Relaxed structures: amorphous Mo65B35

A learned potential made each cell by melting and quenching, and DFT then relaxed it at 0 K.

A cell of the glass, with its volume free (B34Mo63), relaxed in r2SCAN:
97
Lattice="10.6511 0 0 0 10.6511 0 0 0 10.6511" pbc="T T T"
B 10.575 3.935 0.055
Mo 5.516 7.368 0.07
Mo 8.987 2.372 0.232
B 7.336 4.059 0.236
B 0.025 7.928 0.208
Mo 6.499 0.725 0.414
Mo 1.034 1.651 0.424
B 6.02 3.005 0.532
Mo 1.711 9.347 0.555
B 3.671 5.722 0.983
Mo 9.074 5.264 1.424
Mo 1.3 6.447 1.441
B 7.312 6.848 1.414
B 2.735 2.663 1.505
B 5.211 9.24 1.494
B 8.486 0.531 1.558
Mo 3.581 0.222 1.844
B 8.926 7.467 1.837
Mo 7.41 9.129 1.794
Mo 6.015 5.04 1.986
Mo 10.167 9.37 1.966
B 1.277 0.288 2.122
Mo 0.524 3.517 2.101
Mo 3.527 7.708 2.131
Mo 4.797 2.46 2.219
B 5.793 7.459 2.285
Mo 7.749 3.049 2.536
Mo 3.067 4.625 2.781
Mo 10.066 1.273 3.014
B 0.312 5.387 3.099
Mo 6.794 0.79 3.23
Mo 2.117 1.952 3.63
Mo 10.202 7.337 3.649
Mo 7.543 7.011 3.726
Mo 1.82 9.654 3.766
Mo 5.13 9.108 3.861
B 7.245 9.296 4.019
B 1.102 4.282 4.231
B 6.986 4.761 4.224
Mo 4.962 6.191 4.237
Mo 9.382 4.319 4.3
Mo 1.896 6.543 4.333
B 3.337 8.038 4.348
Mo 5.066 3.453 4.543
Mo 4.326 0.772 4.634
Mo 9.168 9.788 4.789
B 0.381 0.564 5.107
B 6.59 10.438 5.217
Mo 8.761 1.72 5.256
B 6.345 1.534 5.383
B 9.205 7.633 5.547
B 3.32 9.321 5.529
B 3.09 2.43 5.704
Mo 2.815 4.615 5.737
Mo 0.677 2.775 5.824
Mo 0.706 8.722 5.935
Mo 6.828 8.34 6.025
Mo 8.035 5.81 6.192
Mo 7.176 3.415 6.296
Mo 2.282 0.463 6.377
Mo 4.15 7.254 6.38
B 1.899 6.956 6.643
B 9.405 3.81 6.711
Mo 10.597 5.865 6.726
Mo 4.972 9.95 7.04
Mo 4.877 2.055 7.109
Mo 7.371 0.526 7.207
Mo 10.153 0.443 7.313
Mo 5.183 4.69 7.332
Mo 8.904 8.674 7.473
B 8.711 2.385 7.739
Mo 2.751 8.92 7.921
Mo 2.612 2.774 8.012
Mo 2.52 5.531 8.151
B 9.194 6.63 8.247
Mo 6.756 6.72 8.323
B 3.645 0.574 8.368
Mo 0.165 3.258 8.534
B 5.001 8.195 8.535
B 4.52 6.511 8.622
Mo 0.434 8.162 8.669
B 5.443 0.662 8.87
Mo 8.451 4.605 8.877
Mo 1.541 0.305 9.093
Mo 6.735 2.605 9.086
B 8.341 1.012 9.164
Mo 6.846 9.438 9.233
B 10.166 1.297 9.352
Mo 0.143 5.871 9.766
Mo 4.949 4.677 10.008
Mo 2.823 7.105 10.078
Mo 4.188 9.744 10.107
Mo 4.031 1.981 10.222
Mo 8.543 7.468 10.217
Mo 9.51 10.049 10.171
Mo 2.255 4.216 10.588
B 7.133 5.751 10.6

A cell of the glass, with its volume free (B34Mo64), relaxed in r2SCAN:
98
Lattice="10.6894 0 0 0 10.6894 0 0 0 10.6894" pbc="T T T"
B 9.487 10.034 0.25
Mo 3.306 1.386 0.279
Mo 7.485 6.442 0.271
B 6.395 4.268 0.468
Mo 2.878 9.444 0.595
Mo 2.171 5.331 0.782
Mo 8.985 1.515 0.948
Mo 6.35 1.784 1.035
B 1.251 7.493 1.016
Mo 0.832 0.768 1.052
B 2.082 3.074 1.162
Mo 9.585 7.913 1.322
Mo 7.5 9.407 1.271
Mo 4.476 3.604 1.626
B 9.165 5.586 1.638
Mo 5.303 7.838 1.586
B 5.938 5.546 1.713
B 4.15 5.775 1.838
Mo 10.559 3.693 1.937
B 9.56 10.278 2.024
Mo 7.534 3.997 2.495
Mo 0.804 9.189 2.469
Mo 5.037 10.38 2.493
Mo 2.952 7.426 2.586
Mo 0.346 6.294 2.845
Mo 2.583 1.967 3.095
B 9.041 2.495 3.099
Mo 7.77 0.624 3.164
Mo 7.439 6.964 3.16
Mo 2.509 4.641 3.281
B 9.063 5.352 3.438
B 6.73 9.076 3.398
Mo 10.606 1.057 3.609
Mo 5.347 2.125 3.781
Mo 5.206 5.462 3.829
Mo 2.64 10.212 3.905
Mo 9.154 9.084 3.973
Mo 4.773 8.279 4.539
B 1.353 3.066 4.627
B 4.718 0.014 4.65
Mo 9.993 3.837 4.697
B 3.309 6.444 4.713
Mo 1.516 8.013 4.892
B 0.453 9.959 4.926
B 3.663 1.263 5.105
Mo 7.811 2.413 5.09
B 5.905 3.743 5.246
Mo 9.83 6.65 5.232
Mo 6.742 10.331 5.34
Mo 7.622 5.255 5.468
Mo 3.473 3.372 5.557
B 6.345 7.049 5.564
Mo 1.565 5.364 5.708
Mo 1.578 1.098 5.802
B 10.416 8.76 6.075
Mo 9.47 0.137 6.258
Mo 4.726 5.562 6.428
Mo 8.232 8.13 6.607
B 5.764 8.45 6.562
Mo 5.397 1.696 6.678
B 10.217 5.016 6.732
Mo 4.016 10.108 6.685
Mo 3.027 7.488 6.867
B 7.61 1.273 6.957
Mo 0.998 3.195 6.956
Mo 9.223 3.062 7.488
Mo 6.777 3.832 7.495
B 4.399 3.562 7.558
Mo 1.504 9.792 7.568
Mo 0.339 7.055 7.715
B 10.004 9.174 7.743
Mo 6.86 9.968 8.008
Mo 6.4 6.84 8.178
Mo 2.938 1.875 8.256
Mo 8.666 5.69 8.266
B 0.118 4.767 8.44
Mo 2.631 4.798 8.418
B 4.158 6.442 8.397
B 4.848 0.529 8.525
Mo 4.519 8.641 8.898
Mo 10.049 0.409 8.991
Mo 7.293 1.677 9.123
B 3.292 10.516 9.103
Mo 8.691 8.361 9.385
B 6.686 4.882 9.486
B 1.659 0.364 9.614
B 9.379 2.312 9.565
Mo 5.118 3.001 9.556
Mo 2.483 7.214 9.713
Mo 0.779 2.994 9.915
Mo 0.552 8.921 10.033
B 7.972 10.49 10.044
B 6.401 8.246 10.109
B 3.043 3.561 10.339
Mo 4.765 5.743 10.37
Mo 10.538 5.983 10.394
Mo 8.62 4.031 10.478
Mo 5.462 10.433 10.502

A cell of the glass, with its volume free (B36Mo66), relaxed in r2SCAN:
102
Lattice="10.8448 0 0 0 10.8448 0 0 0 10.8448" pbc="T T T"
Mo 7.222 0.754 0.002
B 5.519 2.217 0.043
Mo 10.137 7.848 0.019
Mo 2.995 2.078 0.073
B 1.588 3.689 0.112
Mo 8.04 3.658 0.144
Mo 0.059 5.128 0.074
Mo 10.8 2.311 0.301
Mo 5.179 4.343 0.265
Mo 7.104 6.558 0.296
Mo 4.384 7.048 0.26
Mo 1.896 7.505 0.327
B 1.249 0.334 0.454
Mo 5.841 9.276 0.62
Mo 2.867 4.901 1.519
Mo 8.318 9.451 1.494
Mo 4.756 0.803 1.845
B 6.706 4.754 1.813
B 3.67 2.87 2.086
Mo 3.492 9.163 2.116
Mo 0.453 9.473 2.069
Mo 6.913 2.525 2.173
Mo 9.08 4.525 2.245
B 6.992 0.272 2.257
Mo 9.367 1.149 2.356
Mo 0.699 6.317 2.408
B 2.946 6.996 2.428
Mo 9.202 7.131 2.442
B 7.051 7.713 2.433
Mo 1.962 0.851 2.482
Mo 0.963 3.435 2.605
Mo 5.135 6.333 2.744
B 7.364 5.961 2.835
B 4.854 2.536 3.312
B 4.095 4.15 3.273
B 1.72 7.995 3.364
Mo 5.995 9.436 3.396
B 9.551 9.956 3.369
B 8.225 8.85 3.643
B 2.022 9.652 3.778
B 0.224 1.952 3.981
Mo 6.311 4.258 4.23
B 8.237 5.202 4.239
Mo 9.039 2.925 4.335
Mo 2.594 5.509 4.336
Mo 6.275 1.164 4.364
B 1.948 1.852 4.44
Mo 3.771 8.077 4.379
Mo 3.622 0.203 4.551
Mo 10.282 8.133 4.619
Mo 10.304 5.456 4.704
Mo 0.35 10.803 4.744
Mo 7.425 7.213 4.817
Mo 8.238 10.525 5.206
Mo 4.168 3.139 5.379
Mo 1.037 3.577 5.541
Mo 1.66 8.69 5.903
Mo 5.07 6.203 6.039
Mo 5.692 9.273 6.017
B 2.833 6.763 6.198
B 9.223 6.947 6.321
Mo 7.576 2.444 6.384
B 9.758 3.764 6.391
Mo 2.452 1.558 6.627
Mo 7.874 5.042 6.616
B 3.893 8.089 6.563
Mo 10.352 1.563 6.687
B 5.657 4.019 6.861
Mo 0.681 6.279 6.911
Mo 9.658 9.132 6.944
Mo 5.323 1.097 7.005
Mo 3.06 4.691 7.128
B 0.915 10.531 7.055
B 7.467 9.705 7.276
Mo 3.281 10.01 7.503
Mo 7.241 7.481 7.648
B 5.064 7.916 7.852
Mo 8.284 0.667 8.194
B 10.422 10.784 8.269
Mo 2.972 7.337 8.433
Mo 4.172 2.892 8.586
Mo 1.144 3.291 8.648
Mo 9.424 3.692 8.589
Mo 9.56 6.655 8.614
Mo 5.471 5.605 8.709
Mo 0.785 8.832 8.703
Mo 5.721 9.982 8.794
Mo 6.708 3.066 8.864
B 3.926 0.686 9.005
B 10.263 1.605 8.969
Mo 1.505 0.744 9.054
B 7.672 5.262 9.057
B 0.903 6.588 9.309
B 5.853 7.834 9.511
Mo 8.053 9.027 9.594
Mo 2.762 5.104 9.729
B 8.856 1.906 9.944
B 8.883 5.535 10.322
B 4.995 0.557 10.432
Mo 3.206 9.936 10.483
Mo 9.949 10.702 10.477
B 0.985 9.548 10.731

A cell of the glass, with its volume free (B34Mo64), relaxed in r2SCAN:
98
Lattice="10.6925 0 0 0 10.6925 0 0 0 10.6925" pbc="T T T"
B 7.801 10.431 0.317
B 4.411 3.635 0.358
B 0.057 8.275 0.373
Mo 2.028 3.459 0.53
Mo 8.387 8.079 0.698
Mo 5.525 7.354 0.812
Mo 9.988 0.214 1.08
Mo 0.221 5.909 1.075
Mo 2.186 0.926 1.237
Mo 8.585 4.664 1.245
Mo 4.816 1.715 1.318
Mo 3.604 5.508 1.32
Mo 7.565 1.754 1.504
Mo 10.437 2.737 1.812
Mo 6.086 4.436 1.776
B 7.22 6.375 1.757
Mo 6.179 9.845 1.807
B 10.174 7.914 1.96
B 2.012 6.77 2.104
Mo 1.342 9.174 2.068
B 3.917 10.373 2.284
Mo 3.681 8.179 2.478
B 7.091 7.941 2.592
B 2.088 2.534 2.816
Mo 1.543 4.651 3.018
B 10.015 4.685 3.041
Mo 9.104 9.506 3.105
B 9.222 1.269 3.208
B 5.941 2.739 3.311
Mo 8.804 6.589 3.271
B 3.064 6.245 3.546
Mo 0.845 0.715 3.578
Mo 8.157 3.429 3.614
Mo 5.538 6.615 3.63
Mo 3.937 1.415 3.781
Mo 4.104 4.065 3.779
Mo 0.633 7.203 3.773
Mo 6.858 0.705 3.86
B 2.753 9.97 3.859
B 6.254 4.502 4.218
Mo 4.919 9.611 4.511
B 2.232 2.764 4.619
Mo 10.581 2.98 4.634
B 10.393 5.306 4.729
B 9.502 8.247 4.943
Mo 7.247 8.555 4.927
Mo 9.237 0.28 5.319
Mo 3.058 7.752 5.273
Mo 0.765 9.394 5.334
Mo 2.027 5.03 5.403
Mo 7.959 5.757 5.639
Mo 6.49 2.793 5.741
B 5.288 7.572 5.659
B 5.117 0.832 5.81
B 0.623 1.172 5.774
B 8.706 3.671 5.778
Mo 2.846 0.325 6.067
Mo 5.04 5.249 6.285
Mo 3.878 2.773 6.36
Mo 0.241 7.025 6.389
Mo 7.01 0.119 6.758
B 4.197 7.168 7.037
Mo 1.478 2.792 7.06
Mo 10.326 4.737 7.062
Mo 8.923 8.624 7.087
Mo 9.461 2.153 7.182
Mo 4.875 9.335 7.197
Mo 6.623 7.083 7.469
B 9.017 0.079 7.638
Mo 0.612 0.153 7.668
B 5.51 3.458 7.799
Mo 7.649 4.148 7.766
Mo 2.286 5.818 7.818
Mo 2.416 8.462 7.843
B 0.296 8.737 7.939
B 8.747 6.245 7.97
Mo 5.156 1.179 8.414
B 3.15 10.44 8.362
B 5.771 5.016 8.644
B 1.35 3.777 9.026
Mo 3.703 4.113 9.007
B 8.296 7.67 9.034
Mo 4.547 6.936 9.162
Mo 10.545 6.977 9.184
Mo 8.071 1.276 9.289
Mo 2.654 1.631 9.281
Mo 6.604 9.263 9.431
Mo 9.459 9.648 9.517
Mo 9.707 4.107 9.661
Mo 0.16 1.768 9.81
B 1.273 5.265 9.875
Mo 6.369 3.14 10.01
Mo 7.345 5.935 9.981
Mo 1.384 9.756 9.955
B 5.237 5.129 10.408
B 6.197 0.621 10.536
Mo 4.088 9.829 10.468
Mo 2.415 7.43 10.607

A cell of the glass, with its volume free (B36Mo66), relaxed in r2SCAN:
102
Lattice="10.8094 0 0 0 10.8094 0 0 0 10.8094" pbc="T T T"
B 10.586 5.613 0.072
Mo 5.127 9.858 0.052
Mo 10.262 8.181 0.212
B 7.642 1.881 0.259
Mo 4.498 5.901 0.3
B 7.872 7.369 0.378
Mo 2.063 9.775 0.362
Mo 3.506 1.339 0.501
Mo 1.922 6.719 0.716
B 3.847 8.038 0.903
Mo 6.236 3.888 0.989
Mo 0.46 1.766 1.136
Mo 8.787 0.155 1.51
Mo 8.705 5.617 1.502
B 0.178 10.288 1.565
Mo 6.314 1.013 1.807
Mo 3.314 4.196 1.903
B 10.708 6.787 1.944
Mo 6.222 7.317 1.865
B 4.663 2.48 2.047
Mo 8.683 2.879 1.987
Mo 0.312 4.46 2.015
B 6.679 9.556 2.184
Mo 8.782 8.327 2.456
Mo 4.116 9.596 2.475
B 4.14 0.953 2.617
B 5.183 5.356 2.617
B 1.672 2.899 2.743
Mo 1.077 8.587 2.745
Mo 1.992 0.42 2.836
B 6.973 5.185 2.833
B 1.374 6.297 2.845
Mo 3.586 6.921 3.046
B 7.87 6.56 3.501
Mo 5.905 3.379 3.622
B 7.637 10.2 3.561
Mo 10.034 10.536 3.752
Mo 0.031 2.268 4.041
B 4.077 4.818 4.023
Mo 3.337 2.415 4.103
Mo 10.263 6.433 4.123
Mo 8.729 4.317 4.153
Mo 5.5 0.371 4.329
Mo 8.031 1.62 4.362
Mo 1.773 4.714 4.392
B 1.73 7.21 4.407
Mo 5.85 8.648 4.462
Mo 6.033 6.022 4.759
B 1.206 0.383 4.962
Mo 3.043 9.293 4.953
Mo 8.283 8.055 5.267
B 5.28 2.271 5.411
Mo 0.199 8.872 5.448
B 10.683 4.131 5.51
B 9.534 2.779 5.747
B 8.312 5.784 5.666
Mo 3.372 6.323 5.774
B 1.073 6.464 5.814
Mo 7.822 10.464 5.971
Mo 3.468 0.875 6.164
Mo 6.785 3.886 6.24
Mo 4.01 3.833 6.276
B 5.207 10.001 6.263
Mo 1.331 2.41 6.376
B 1.566 10.442 6.468
Mo 10.186 0.694 6.606
B 8.288 2.057 6.797
Mo 10.027 6.7 6.929
B 5.236 5.589 6.992
Mo 4.794 7.903 6.989
Mo 6.056 1.304 7.181
Mo 1.929 8.106 7.25
Mo 7.212 6.603 7.333
Mo 9.165 4.273 7.362
Mo 1.274 4.766 7.403
B 0.462 9.777 7.609
Mo 6.827 9.204 7.918
Mo 9.416 8.865 8.145
B 7.371 2.911 8.204
Mo 4.322 10.459 8.454
Mo 1.937 0.251 8.566
Mo 3.272 2.676 8.581
Mo 3.541 5.613 8.67
Mo 8.356 0.971 8.872
Mo 6.078 4.643 8.927
Mo 0.055 2.492 8.959
Mo 0.743 6.712 9.146
B 0.935 9.001 9.196
B 6.424 0.022 9.272
B 10.516 4.671 9.261
Mo 8.766 6.318 9.467
Mo 3.249 8.169 9.502
Mo 5.974 7.455 9.698
Mo 5.781 1.98 9.841
Mo 8.42 3.723 10.036
Mo 10.5 10.737 10.029
B 1.708 1.86 10.136
B 4.232 3.781 10.306
Mo 1.757 4.207 10.373
Mo 7.702 9.435 10.625
B 9.395 1.865 10.747
B 6.97 5.767 10.786

A cell of the glass, with its volume free (B34Mo64), relaxed in r2SCAN:
98
Lattice="10.6781 0 0 0 10.6781 0 0 0 10.6781" pbc="T T T"
B 8.051 0.225 0.082
B 4.944 6.282 0.195
Mo 9.365 9.059 0.333
Mo 9.762 4.757 0.445
Mo 1.482 2.686 0.612
B 8.075 3.207 0.619
B 2.509 0.598 0.67
Mo 6.479 7.768 0.791
B 8.572 6.923 0.911
B 0.538 0.606 1.087
Mo 1.617 9.227 1.061
Mo 4.231 1.878 1.346
Mo 3.91 4.506 1.311
B 1.913 7.048 1.341
B 7.958 1.578 1.387
B 5.826 5.696 1.635
Mo 6.433 10.483 1.624
B 8.909 0.172 1.656
B 8.551 3.908 2.166
Mo 1.38 5.115 2.207
Mo 10.349 7.196 2.207
Mo 10.047 2.265 2.283
Mo 4.06 7.043 2.309
Mo 3.893 10.006 2.443
Mo 6.486 3.127 2.459
B 2.448 3.211 2.478
B 9.914 4.714 2.808
Mo 7.762 5.811 2.773
B 5.71 8.512 2.781
Mo 1.894 1.095 2.913
Mo 8.157 8.7 2.921
Mo 10.489 10.044 2.974
B 5.284 5.124 3.187
B 5.443 1.112 3.309
Mo 1.761 7.843 3.48
Mo 8.039 0.868 3.69
Mo 4.046 2.978 3.894
Mo 3.199 5.5 4.305
Mo 8.617 3.548 4.407
Mo 1.143 3.721 4.417
B 10.302 8.218 4.42
Mo 6.144 9.826 4.475
Mo 10.52 5.966 4.618
Mo 6.329 7.039 4.644
B 8.636 7.485 4.837
Mo 3.898 8.399 4.832
Mo 10.565 1.531 4.982
B 2.176 1.863 5.04
Mo 3.958 0.579 5.089
Mo 1.64 10.038 5.091
Mo 6.11 4.523 5.179
B 8.273 5.747 5.299
Mo 6.197 1.922 5.47
Mo 9.418 9.858 5.684
B 7.4 0.121 5.929
B 8.481 1.646 5.891
Mo 1.587 7.729 6.271
Mo 3.376 3.325 6.446
B 1.088 2.928 6.519
B 5.46 7.868 6.454
Mo 9.772 4.144 6.639
Mo 4.218 5.927 6.577
B 7.64 3.212 6.756
Mo 7.472 8.608 6.91
Mo 9.595 6.92 6.974
Mo 2.143 0.986 7.123
Mo 1.453 5.316 7.121
B 3.842 8.047 7.055
B 4.541 1.523 7.175
Mo 5.109 10.005 7.209
Mo 7.051 5.636 7.349
B 0.618 9.852 7.317
Mo 10.153 1.426 7.576
Mo 7.604 1.007 7.894
Mo 5.732 3.296 8.006
B 2.835 6.98 8.201
Mo 2.757 9.349 8.353
Mo 9.345 9.621 8.503
B 5.512 0.935 8.629
B 10.261 5.38 8.729
Mo 0.954 3.278 8.781
Mo 5.42 7.486 8.801
Mo 8.501 3.701 8.898
Mo 0.615 7.782 8.939
Mo 4.038 5.125 9.048
Mo 3.464 1.639 9.262
Mo 8.336 6.927 9.32
Mo 6.829 9.629 9.5
Mo 0.959 0.083 9.574
B 2.963 3.658 10.117
B 4.778 3.337 10.204
Mo 1.532 5.564 10.173
Mo 9.598 1.675 10.296
Mo 4.37 10.15 10.342
Mo 6.475 1.876 10.382
Mo 6.566 4.811 10.446
Mo 3.292 7.617 10.411
B 10.136 6.912 10.649
